Relaxed crystal structures

W2N3 (C2/m), relaxed in r2SCAN:
{"group": "C2/m", "cell": {"a": 5.072, "b": 8.909, "c": 5.041, "beta": 107.7}, "sites": [["W", "2a", 0, 0, 0], ["W", "4g", 0, 0.3091, 0], ["W", "2d", 0, 0.5, 0.5], ["N", "4i", 0.2695, 0, 0.7788], ["N", "8j", 0.247, 0.1619, 0.2686]]}

Ti8W7 (P42/mnm), relaxed in r2SCAN:
{"group": "P4_2/mnm", "cell": {"a": 9.775, "c": 5.098}, "sites": [["Ti", "8i", 0.0697, 0.7359, 0], ["Ti", "8j", 0.1741, 0.1741, 0.2558], ["W", "2a", 0, 0, 0], ["W", "4f", 0.392, 0.392, 0], ["W", "8i", 0.129, 0.4629, 0]]}

TiW4 (C2/m), relaxed in r2SCAN:
{"group": "C2/m", "cell": {"a": 12.998, "b": 4.473, "c": 2.756, "beta": 98.16}, "sites": [["Ti", "2a", 0, 0, 0], ["W", "4i", 0.1994, 0, 0.7912], ["W", "4i", 0.3992, 0, 0.591]]}

TiW (Cmmm), relaxed in r2SCAN:
{"group": "Cmmm", "cell": {"a": 3.172, "b": 4.519, "c": 4.466}, "sites": [["Ti", "2a", 0, 0, 0], ["W", "2c", 0.5, 0, 0.5]]}

Ti5N2 (C2/c), relaxed in r2SCAN:
{"group": "C2/c", "cell": {"a": 13.258, "b": 4.987, "c": 5.729, "beta": 104.01}, "sites": [["Ti", "4e", 0, 0.0706, 0.25], ["Ti", "8f", 0.1016, 0.4411, 0.9805], ["Ti", "8f", 0.2062, 0.0654, 0.6342], ["N", "8f", 0.1488, 0.2423, 0.3029]]}

Ti4N (Cmmm), relaxed in r2SCAN:
{"group": "Cmmm", "cell": {"a": 6.972, "b": 6.928, "c": 3.018}, "sites": [["Ti", "4g", 0.2963, 0, 0], ["Ti", "4j", 0, 0.203, 0.5], ["N", "2c", 0.5, 0, 0.5]]}
